Relaxed structures from a DFT study of the etch step COF2(g) → COF (on 1 O) + F (on 1 Ti) (COF2 breaking its C-F bond) on bare rutile TiO2(110)

They can include metastable forms and reference structures, such as a clean host or a free molecule. Learned potentials proposed many of the starting structures, and made any amorphous part.

A slab (CF2H12O79Ti36), relaxed in r2SCAN+rVV10 with the first 54 atoms held:
130
Lattice="10.9719 0 0 3.3121 10.4601 0 0 0 25" pbc="T T F"
H 0.693 0.504 6
H 3.074 2.247 6
H 5.455 3.991 6
H 7.835 5.734 6
H 10.216 7.477 6
H 12.597 9.221 6
H 6.201 1.511 6.433
O 2.484 1.582 6.391
O 4.865 3.325 6.391
H 8.581 3.255 6.433
H 10.962 4.998 6.433
O 7.245 5.068 6.391
H 2.371 6.741 6.433
O 9.626 6.812 6.391
H 4.751 8.485 6.433
O 12.007 8.555 6.391
H 7.132 10.228 6.433
O 3.415 10.299 6.391
O 6.676 0.872 7.001
O 9.057 2.615 7.001
O 11.438 4.358 7.001
O 2.846 6.102 7.001
O 5.227 7.845 7.001
O 7.608 9.588 7.001
Ti 0 0 8.27
Ti 5.486 0 8.27
O 9.032 0.152 8.27
O 4.321 1.591 8.27
Ti 2.381 1.743 8.27
Ti 7.867 1.743 8.27
O 11.413 1.895 8.27
O 6.701 3.335 8.27
Ti 4.761 3.487 8.27
Ti 10.247 3.487 8.27
O 2.821 3.639 8.27
O 9.082 5.078 8.27
Ti 1.656 5.23 8.27
Ti 7.142 5.23 8.27
O 5.202 5.382 8.27
O 11.463 6.821 8.27
Ti 4.037 6.973 8.27
Ti 9.523 6.973 8.27
O 7.583 7.125 8.27
O 2.871 8.565 8.27
Ti 6.417 8.717 8.27
Ti 11.903 8.717 8.27
O 9.963 8.869 8.27
O 5.252 10.308 8.27
O 6.676 0.872 9.538
O 9.057 2.615 9.538
O 11.438 4.358 9.538
O 2.846 6.102 9.538
O 5.227 7.845 9.538
O 7.608 9.588 9.538
O 2.402 1.733 10.304
O 4.782 3.474 10.308
O 7.16 5.216 10.303
O 9.552 6.967 10.307
O 11.925 8.705 10.314
O 3.325 10.442 10.308
Ti 8.379 6.07 11.45
Ti 1.224 0.828 11.453
O 11.023 2.437 11.547
Ti 3.611 2.574 11.468
O 2.433 4.179 11.548
Ti 5.992 4.322 11.468
O 4.815 5.923 11.549
O 7.194 7.667 11.547
Ti 10.767 7.814 11.49
Ti 13.123 9.543 11.492
O 8.642 0.695 11.559
O 4.738 1.03 11.561
O 7.12 2.775 11.562
O 9.502 4.517 11.559
O 11.883 6.259 11.571
O 3.291 8.002 11.571
O 9.574 9.412 11.558
O 5.67 9.746 11.56
Ti 6.71 0.839 11.685
Ti 9.089 2.586 11.685
Ti 11.471 4.321 11.682
Ti 2.881 6.065 11.684
Ti 5.259 7.812 11.686
Ti 7.641 9.555 11.682
O 0.023 0.004 12.837
O 2.395 1.737 12.843
O 4.775 3.481 12.846
O 7.156 5.225 12.842
O 9.525 6.962 12.833
O 11.918 8.712 12.865
O 6.69 0.865 13.529
O 9.077 2.605 13.531
O 11.462 4.327 13.528
O 2.881 6.068 13.528
O 5.258 7.82 13.53
O 7.621 9.574 13.529
Ti 2.397 1.729 14.635
Ti 4.78 3.474 14.64
Ti 7.16 5.221 14.635
Ti 9.541 6.96 14.623
Ti 3.331 10.451 14.63
Ti 11.925 8.706 14.704
O 9.093 0.115 14.93
O 11.444 6.829 14.902
O 2.883 8.597 14.912
O 9.993 8.808 14.928
O 4.313 1.619 14.965
Ti 7.885 1.734 15.011
O 11.468 1.848 14.971
O 6.688 3.36 14.966
Ti 10.265 3.475 15.015
O 2.872 3.586 14.977
O 9.066 5.102 14.958
Ti 1.678 5.21 14.999
O 5.248 5.326 14.977
Ti 4.057 6.96 15.011
O 7.626 7.068 14.969
Ti 6.438 8.704 15.015
O 5.248 10.338 14.959
Ti 8.813 10.45 15.003
O 6.709 0.835 16.076
O 9.075 2.6 16.079
O 11.45 4.363 16.079
O 2.838 6.117 16.076
O 5.24 7.836 16.079
O 7.635 9.569 16.079
O 11.962 8.672 17.01
F 10.269 7.338 17.534
C 11.305 8.085 17.802
F 11.508 8.096 19.079

A slab (CF2H12O79Ti36), relaxed in r2SCAN+rVV10 with the first 54 atoms held:
130
Lattice="10.9719 0 0 3.3121 10.4601 0 0 0 25" pbc="T T F"
H 0.693 0.504 6
H 3.074 2.247 6
H 5.455 3.991 6
H 7.835 5.734 6
H 10.216 7.477 6
H 12.597 9.221 6
H 6.201 1.511 6.433
O 2.484 1.582 6.391
O 4.865 3.325 6.391
H 8.581 3.255 6.433
H 10.962 4.998 6.433
O 7.245 5.068 6.391
H 2.371 6.741 6.433
O 9.626 6.812 6.391
H 4.751 8.485 6.433
O 12.007 8.555 6.391
H 7.132 10.228 6.433
O 3.415 10.299 6.391
O 6.676 0.872 7.001
O 9.057 2.615 7.001
O 11.438 4.358 7.001
O 2.846 6.102 7.001
O 5.227 7.845 7.001
O 7.608 9.588 7.001
Ti 0 0 8.27
Ti 5.486 0 8.27
O 9.032 0.152 8.27
O 4.321 1.591 8.27
Ti 2.381 1.743 8.27
Ti 7.867 1.743 8.27
O 11.413 1.895 8.27
O 6.701 3.335 8.27
Ti 4.761 3.487 8.27
Ti 10.247 3.487 8.27
O 2.821 3.639 8.27
O 9.082 5.078 8.27
Ti 1.656 5.23 8.27
Ti 7.142 5.23 8.27
O 5.202 5.382 8.27
O 11.463 6.821 8.27
Ti 4.037 6.973 8.27
Ti 9.523 6.973 8.27
O 7.583 7.125 8.27
O 2.871 8.565 8.27
Ti 6.417 8.717 8.27
Ti 11.903 8.717 8.27
O 9.963 8.869 8.27
O 5.252 10.308 8.27
O 6.676 0.872 9.538
O 9.057 2.615 9.538
O 11.438 4.358 9.538
O 2.846 6.102 9.538
O 5.227 7.845 9.538
O 7.608 9.588 9.538
O 2.402 1.732 10.314
O 4.774 3.469 10.308
O 7.164 5.22 10.303
O 9.542 6.962 10.307
O 11.921 8.703 10.303
O 3.341 10.454 10.307
Ti 13.143 9.552 11.45
O 8.644 0.693 11.549
Ti 1.244 0.84 11.49
Ti 3.603 2.567 11.492
Ti 5.987 4.312 11.453
Ti 8.373 6.06 11.468
Ti 10.756 7.806 11.467
O 4.742 1.028 11.568
O 11.024 2.437 11.561
O 7.12 2.772 11.556
O 2.432 4.18 11.561
O 9.499 4.516 11.558
O 4.813 5.922 11.55
O 11.882 6.261 11.558
O 7.194 7.665 11.552
O 3.291 8.003 11.556
O 9.576 9.409 11.552
O 5.673 9.744 11.568
Ti 6.71 0.836 11.685
Ti 9.089 2.579 11.681
Ti 11.469 4.326 11.683
Ti 2.88 6.068 11.685
Ti 5.261 7.809 11.684
Ti 7.642 9.553 11.686
O 4.788 3.485 12.836
O 7.157 5.223 12.842
O 9.538 6.966 12.846
O 11.92 8.708 12.842
O 3.319 10.443 12.833
O 2.4 1.73 12.865
O 6.704 0.852 13.53
O 9.065 2.605 13.526
O 11.444 4.361 13.526
O 2.862 6.097 13.529
O 5.247 7.822 13.529
O 7.634 9.563 13.53
Ti 4.78 3.479 14.629
Ti 7.156 5.22 14.635
Ti 9.538 6.966 14.64
Ti 11.922 8.705 14.634
Ti 3.325 10.452 14.623
Ti 2.402 1.733 14.703
O 4.328 1.627 14.925
O 11.439 1.843 14.905
O 2.879 3.607 14.911
O 5.225 10.322 14.932
O 9.074 0.096 14.965
Ti 7.883 1.732 15.013
O 6.697 3.368 14.962
Ti 10.257 3.482 14.996
O 9.072 5.109 14.968
Ti 1.673 5.22 15.01
O 5.253 5.335 14.966
O 11.446 6.847 14.971
Ti 4.052 6.964 15.014
O 7.631 7.075 14.974
O 2.853 8.59 14.962
Ti 6.434 8.702 15.008
O 10.008 8.816 14.971
Ti 8.817 10.448 15.011
O 6.689 0.865 16.078
O 9.087 2.595 16.077
O 11.473 4.31 16.077
O 2.863 6.085 16.078
O 5.239 7.843 16.079
O 7.607 9.599 16.077
O 2.379 1.836 17.009
F 0.537 0.742 17.58
C 1.561 1.519 17.805
F 1.561 1.885 19.046

A slab (CF2H12O79Ti36), relaxed in r2SCAN+rVV10 with the first 54 atoms held:
130
Lattice="10.9719 0 0 3.3121 10.4601 0 0 0 25" pbc="T T F"
H 0.693 0.504 6
H 3.074 2.247 6
H 5.455 3.991 6
H 7.835 5.734 6
H 10.216 7.477 6
H 12.597 9.221 6
H 6.201 1.511 6.433
O 2.484 1.582 6.391
O 4.865 3.325 6.391
H 8.581 3.255 6.433
H 10.962 4.998 6.433
O 7.245 5.068 6.391
H 2.371 6.741 6.433
O 9.626 6.812 6.391
H 4.751 8.485 6.433
O 12.007 8.555 6.391
H 7.132 10.228 6.433
O 3.415 10.299 6.391
O 6.676 0.872 7.001
O 9.057 2.615 7.001
O 11.438 4.358 7.001
O 2.846 6.102 7.001
O 5.227 7.845 7.001
O 7.608 9.588 7.001
Ti 0 0 8.27
Ti 5.486 0 8.27
O 9.032 0.152 8.27
O 4.321 1.591 8.27
Ti 2.381 1.743 8.27
Ti 7.867 1.743 8.27
O 11.413 1.895 8.27
O 6.701 3.335 8.27
Ti 4.761 3.487 8.27
Ti 10.247 3.487 8.27
O 2.821 3.639 8.27
O 9.082 5.078 8.27
Ti 1.656 5.23 8.27
Ti 7.142 5.23 8.27
O 5.202 5.382 8.27
O 11.463 6.821 8.27
Ti 4.037 6.973 8.27
Ti 9.523 6.973 8.27
O 7.583 7.125 8.27
O 2.871 8.565 8.27
Ti 6.417 8.717 8.27
Ti 11.903 8.717 8.27
O 9.963 8.869 8.27
O 5.252 10.308 8.27
O 6.676 0.872 9.538
O 9.057 2.615 9.538
O 11.438 4.358 9.538
O 2.846 6.102 9.538
O 5.227 7.845 9.538
O 7.608 9.588 9.538
O 2.4 1.729 10.309
O 4.782 3.473 10.307
O 7.163 5.217 10.308
O 9.544 6.96 10.308
O 11.925 8.704 10.307
O 3.335 10.448 10.309
Ti 1.233 0.83 11.476
Ti 3.612 2.572 11.469
Ti 5.993 4.316 11.467
O 4.814 5.921 11.549
Ti 8.375 6.061 11.468
O 7.196 7.665 11.549
Ti 10.757 7.805 11.467
O 9.577 9.409 11.549
Ti 13.138 9.549 11.469
O 8.644 0.692 11.552
O 4.74 1.029 11.565
O 11.025 2.436 11.557
O 7.12 2.772 11.564
O 2.433 4.179 11.552
O 9.501 4.516 11.563
O 11.883 6.26 11.563
O 3.291 8.002 11.565
O 5.672 9.746 11.568
Ti 6.711 0.835 11.688
Ti 9.09 2.58 11.688
Ti 11.472 4.322 11.687
Ti 2.88 6.066 11.689
Ti 5.261 7.806 11.683
Ti 7.643 9.552 11.683
O 2.4 1.741 12.846
O 4.777 3.483 12.845
O 7.157 5.223 12.846
O 9.538 6.966 12.846
O 11.915 8.71 12.846
O 3.321 10.45 12.846
O 6.7 0.85 13.531
O 9.072 2.599 13.529
O 11.459 4.347 13.529
O 2.87 6.081 13.532
O 5.252 7.814 13.525
O 7.639 9.562 13.525
Ti 2.398 1.729 14.646
Ti 4.778 3.475 14.64
Ti 7.16 5.213 14.641
Ti 9.544 6.959 14.641
Ti 11.92 8.706 14.641
Ti 3.331 10.447 14.646
O 4.316 1.62 14.946
O 11.459 1.845 14.929
O 2.857 8.587 14.948
O 5.247 10.326 14.915
O 9.079 0.095 14.969
Ti 7.886 1.729 15.018
O 6.692 3.361 14.961
Ti 10.266 3.474 15.011
O 2.873 3.585 14.969
O 9.072 5.104 14.961
Ti 1.676 5.216 15.018
O 5.254 5.33 14.973
O 11.452 6.846 14.961
Ti 4.055 6.962 15.017
O 7.632 7.069 14.972
Ti 6.445 8.692 14.997
O 10.008 8.812 14.973
Ti 8.816 10.448 15.016
O 6.691 0.86 16.079
O 9.083 2.595 16.078
O 11.46 4.336 16.078
O 2.865 6.091 16.079
O 5.237 7.857 16.075
O 7.606 9.591 16.074
F 0.436 0.104 17.319
F 2.172 1.357 17.321
C 1.612 0.301 17.907
O 5.365 10.149 18.793
